Relaxed structures: Cmcm KCuO2(010) on P-3m1 Nd2O2S(0001)

4 cells of KCuO2(010) on 7 of Nd2O2S(0001), with [101] along [1-100]; the film is strained by +3.3% and −1.2% in the plane and −0.6% along its normal. The learned potential PET-MAD placed the film on the substrate, for up to three pairs of terminations. DFT then relaxed up to 6 Å on each side of the interface, with the rest of the substrate held and the rest of the film rigid, and the same atoms of each slab alone.

The interface (32 Cu, 32 K, 42 Nd, 106 O and 21 S atoms), relaxed in r2SCAN+rVV10:
233
Lattice="0 6.8547 0 -13.8515 -3.4274 0 0 0 56" pbc="T T F"
O -9.899 -1.145 6.553
O -5.941 -1.145 6.553
O -11.877 2.282 6.553
O -7.92 2.282 6.553
O -3.962 2.282 6.553
O -0.005 2.282 6.553
O -1.983 5.71 6.553
Nd -11.878 -2.288 7.151
Nd -9.899 1.139 7.151
Nd -5.942 1.139 7.151
Nd -1.984 1.139 7.151
Nd -7.921 4.567 7.151
Nd -3.963 4.567 7.151
Nd -0.006 4.567 7.151
S -11.877 0.001 9.144
S -7.919 0.001 9.144
S -3.961 0.001 9.144
S -0.004 0.001 9.144
S -9.898 3.429 9.144
S -5.94 3.429 9.144
S -1.983 3.429 9.144
Nd -9.901 -1.145 11.123
Nd -5.943 -1.145 11.123
Nd -11.88 2.282 11.123
Nd -7.922 2.282 11.123
Nd -3.965 2.282 11.123
Nd -0.007 2.282 11.123
Nd -1.986 5.709 11.123
O -11.873 -2.285 11.796
O -9.894 1.142 11.796
O -5.936 1.142 11.796
O -1.979 1.143 11.796
O -7.915 4.57 11.796
O -3.958 4.57 11.796
O 0 4.57 11.796
O -9.894 -1.143 13.553
O -5.936 -1.143 13.553
O -11.873 2.285 13.553
O -7.915 2.285 13.553
O -3.958 2.285 13.553
O 0 2.285 13.553
O -1.979 5.712 13.553
Nd -11.873 -2.285 14.169
Nd -9.894 1.142 14.169
Nd -5.936 1.142 14.169
Nd -1.979 1.143 14.169
Nd -7.915 4.57 14.169
Nd -3.958 4.57 14.169
Nd 0 4.57 14.169
S -11.873 0 16.078
S -7.915 0 16.078
S -3.958 0 16.078
S 0 0 16.078
S -9.894 3.427 16.078
S -5.936 3.427 16.078
S -1.979 3.427 16.078
Nd -9.894 -1.143 17.988
Nd -5.936 -1.143 17.988
Nd -11.873 2.285 17.988
Nd -7.915 2.285 17.988
Nd -3.958 2.285 17.988
Nd 0 2.285 17.988
Nd -1.979 5.712 17.988
O -11.873 -2.285 18.604
O -9.894 1.142 18.604
O -5.936 1.142 18.604
O -1.979 1.143 18.604
O -7.915 4.57 18.604
O -3.958 4.57 18.604
O 0 4.57 18.604
O -9.894 -1.143 20.361
O -5.936 -1.143 20.361
O -11.873 2.285 20.361
O -7.915 2.285 20.361
O -3.958 2.285 20.361
O 0 2.285 20.361
O -1.979 5.712 20.361
Nd -11.876 -2.285 20.977
Nd -9.894 1.143 20.973
Nd -5.933 1.137 20.978
Nd -1.979 1.146 20.991
Nd -7.916 4.568 20.972
Nd -3.95 4.57 20.988
Nd -0.007 4.571 20.985
S -11.883 0.002 22.865
S -7.904 -0.008 22.875
S -3.946 -0.012 22.914
S -0.028 0.013 22.904
S -9.873 3.433 22.854
S -5.943 3.404 22.891
S -1.971 3.443 22.923
Nd -11.849 2.324 24.709
Nd -5.949 -1.209 24.785
Nd -9.9 -1.116 24.758
Nd -7.92 2.246 24.817
Nd -3.981 2.272 24.813
Nd -13.819 -1.12 24.851
Nd -1.975 5.731 24.943
O -11.836 -2.276 25.33
O -9.912 1.162 25.321
O -5.947 1.064 25.415
O -13.8 1.175 25.434
O -7.963 4.534 25.398
O -3.958 4.55 25.4
O -1.977 1.203 25.451
K -2.204 2.504 28.011
K -5.728 0.1 28.079
K -12.641 1.633 28.061
K -9.104 4.223 28.052
O -11.72 -2.852 28.913
O -13.543 -0.698 28.882
O -8.259 -0.257 28.911
O -3.128 0.2 28.9
O -10.056 1.906 28.924
O -4.729 2.36 28.902
O -6.551 4.516 28.904
O -1.35 4.873 28.884
Cu -12.63 -1.764 30.061
Cu -9.155 0.822 30.082
Cu -3.93 1.275 30.147
Cu -5.649 3.43 30.064
Cu -0.519 3.803 30.125
Cu -2.235 5.96 30.057
Cu -7.407 -1.305 30.15
Cu -10.888 2.962 30.164
O -11.791 -2.797 31.316
O -13.471 -0.701 31.293
O -8.312 -0.231 31.319
O -3.057 0.164 31.305
O -9.985 1.876 31.327
O -4.827 2.364 31.308
O -6.506 4.461 31.308
O -1.393 4.903 31.292
K -10.89 -0.465 32.408
K -0.5 0.389 32.407
K -7.407 2.118 32.405
K -3.946 4.69 32.416
K -7.418 -1.316 33.555
K -3.955 1.254 33.555
K -10.88 2.968 33.555
K -0.492 3.825 33.555
O -9.989 -1.546 34.647
O -4.843 -1.085 34.648
O -11.769 0.628 34.648
O -6.526 1.025 34.647
O -1.38 1.485 34.648
O -13.452 2.738 34.647
O -8.306 3.199 34.648
O -3.063 3.595 34.647
Cu -10.88 -0.46 35.827
Cu -0.492 0.397 35.827
Cu -7.418 2.11 35.827
Cu -3.955 4.681 35.827
Cu -5.686 -0.032 35.889
Cu -12.611 1.682 35.889
Cu -2.223 2.539 35.889
Cu -9.149 4.253 35.889
O -10.039 -1.516 37.067
O -4.797 -1.119 37.068
O -11.723 0.594 37.068
O -6.576 1.055 37.067
O -1.334 1.451 37.068
O -13.502 2.768 37.067
O -8.26 3.165 37.068
O -3.113 3.625 37.067
K -12.612 -1.745 38.161
K -9.149 0.825 38.161
K -5.687 3.396 38.161
K -2.224 5.966 38.161
K -5.686 -0.031 39.315
K -12.612 1.683 39.315
K -2.223 2.54 39.315
K -9.149 4.253 39.315
O -11.721 -2.831 40.408
O -13.5 -0.657 40.408
O -8.258 -0.261 40.408
O -3.112 0.2 40.408
O -10.037 1.913 40.408
O -4.795 2.31 40.408
O -6.575 4.484 40.408
O -1.332 4.88 40.408
Cu -12.612 -1.746 41.587
Cu -7.417 -1.317 41.649
Cu -9.149 0.825 41.587
Cu -3.954 1.254 41.649
Cu -10.88 2.967 41.649
Cu -5.686 3.395 41.587
Cu -0.491 3.824 41.649
Cu -2.223 5.966 41.587
O -11.771 -2.801 42.828
O -13.454 -0.691 42.829
O -8.308 -0.231 42.828
O -3.066 0.166 42.829
O -9.991 1.88 42.829
O -4.845 2.34 42.828
O -6.529 4.45 42.829
O -1.382 4.91 42.828
K -10.881 -0.46 43.922
K -0.492 0.397 43.922
K -7.418 2.111 43.922
K -3.955 4.681 43.922
K -7.412 -1.318 45.068
K -3.949 1.253 45.068
K -10.875 2.967 45.068
K -0.486 3.824 45.068
O -9.979 -1.544 46.157
O -4.856 -1.088 46.157
O -11.781 0.626 46.157
O -6.516 1.027 46.157
O -1.393 1.483 46.157
O -13.442 2.74 46.157
O -8.319 3.196 46.157
O -3.053 3.597 46.157
Cu -10.882 -0.46 47.319
Cu -0.493 0.397 47.319
Cu -7.419 2.111 47.319
Cu -3.956 4.681 47.319
Cu -5.686 -0.03 47.399
Cu -12.611 1.683 47.399
Cu -2.223 2.54 47.399
Cu -9.148 4.254 47.399
O -10.053 -1.521 48.562
O -4.783 -1.113 48.562
O -11.709 0.601 48.562
O -6.59 1.05 48.562
O -1.32 1.458 48.562
O -13.516 2.763 48.562
O -8.246 3.171 48.562
O -3.127 3.62 48.562
K -12.614 -1.743 49.478
K -9.151 0.828 49.478
K -5.688 3.398 49.478
K -2.225 5.969 49.478

The strained slab of Cmcm KCuO2(010) alone (32 Cu, 32 K and 64 O atoms), relaxed in r2SCAN+rVV10:
128
Lattice="0 6.8547 0 -13.8515 -3.4274 0 0 0 34.56" pbc="T T F"
K -5.689 -0.041 6.531
K -12.615 1.674 6.532
K -2.226 2.529 6.532
K -9.152 4.244 6.531
O -8.252 -0.274 7.45
O -10.053 1.904 7.45
O -6.59 4.474 7.45
O -11.715 -2.845 7.45
O -13.516 -0.667 7.451
O -3.128 0.189 7.45
O -4.79 2.296 7.45
O -1.327 4.866 7.45
Cu -12.609 -1.751 8.612
Cu -9.146 0.82 8.612
Cu -5.684 3.39 8.612
Cu -2.222 5.96 8.612
Cu -7.416 -1.324 8.694
Cu -3.954 1.246 8.695
Cu -10.879 2.961 8.694
Cu -0.491 3.817 8.695
O -11.768 -2.798 9.855
O -13.44 -0.695 9.855
O -8.306 -0.228 9.855
O -3.052 0.161 9.855
O -9.976 1.875 9.855
O -4.843 2.343 9.855
O -6.514 4.446 9.855
O -1.38 4.913 9.855
K -10.874 -0.461 10.955
K -0.485 0.395 10.955
K -7.411 2.108 10.955
K -3.949 4.679 10.956
K -7.412 -1.32 12.099
K -3.949 1.25 12.099
K -10.875 2.964 12.099
K -0.486 3.821 12.099
O -9.984 -1.55 13.191
O -4.838 -1.09 13.191
O -11.763 0.624 13.191
O -6.521 1.02 13.191
O -1.375 1.481 13.191
O -13.447 2.734 13.191
O -8.3 3.194 13.191
O -3.058 3.591 13.191
Cu -10.875 -0.465 14.371
Cu -5.68 -0.036 14.433
Cu -0.486 0.392 14.371
Cu -12.606 1.678 14.433
Cu -7.412 2.106 14.371
Cu -2.217 2.534 14.433
Cu -9.143 4.248 14.433
Cu -3.949 4.676 14.371
O -10.034 -1.52 15.611
O -4.792 -1.124 15.612
O -11.717 0.59 15.612
O -6.571 1.05 15.611
O -1.329 1.447 15.612
O -13.496 2.764 15.611
O -8.255 3.16 15.612
O -3.108 3.621 15.611
K -12.607 -1.75 16.705
K -9.144 0.821 16.705
K -5.681 3.391 16.705
K -2.218 5.962 16.705
K -5.681 -0.035 17.859
K -12.606 1.679 17.859
K -2.218 2.535 17.859
K -9.143 4.249 17.859
O -11.715 -2.836 18.952
O -13.495 -0.662 18.952
O -8.252 -0.265 18.952
O -3.106 0.195 18.952
O -10.032 1.909 18.952
O -4.789 2.305 18.952
O -6.569 4.479 18.952
O -1.327 4.876 18.952
Cu -12.606 -1.75 20.131
Cu -9.143 0.82 20.131
Cu -5.681 3.391 20.131
Cu -2.218 5.961 20.131
Cu -7.412 -1.321 20.193
Cu -3.949 1.249 20.193
Cu -10.874 2.963 20.193
Cu -0.486 3.82 20.193
O -11.765 -2.806 21.372
O -13.449 -0.695 21.373
O -8.302 -0.235 21.372
O -3.06 0.161 21.373
O -9.986 1.875 21.373
O -4.839 2.335 21.372
O -6.523 4.446 21.373
O -1.376 4.906 21.372
K -10.875 -0.464 22.466
K -0.487 0.392 22.466
K -7.413 2.106 22.466
K -3.95 4.677 22.466
K -7.407 -1.322 23.612
K -3.944 1.249 23.612
K -10.869 2.962 23.612
K -0.481 3.819 23.612
O -9.973 -1.548 24.701
O -4.85 -1.092 24.701
O -11.776 0.621 24.701
O -6.51 1.022 24.701
O -1.387 1.478 24.701
O -13.436 2.736 24.701
O -8.313 3.192 24.701
O -3.047 3.593 24.701
Cu -10.876 -0.464 25.863
Cu -5.68 -0.035 25.943
Cu -0.487 0.393 25.863
Cu -12.606 1.679 25.943
Cu -7.413 2.106 25.863
Cu -2.217 2.536 25.943
Cu -9.143 4.249 25.943
Cu -3.95 4.677 25.863
O -10.048 -1.525 27.105
O -4.778 -1.117 27.106
O -11.704 0.596 27.106
O -6.585 1.045 27.105
O -1.315 1.453 27.106
O -13.511 2.759 27.105
O -8.241 3.167 27.106
O -3.122 3.616 27.105
K -12.608 -1.747 28.022
K -9.145 0.823 28.022
K -5.683 3.394 28.022
K -2.22 5.964 28.022
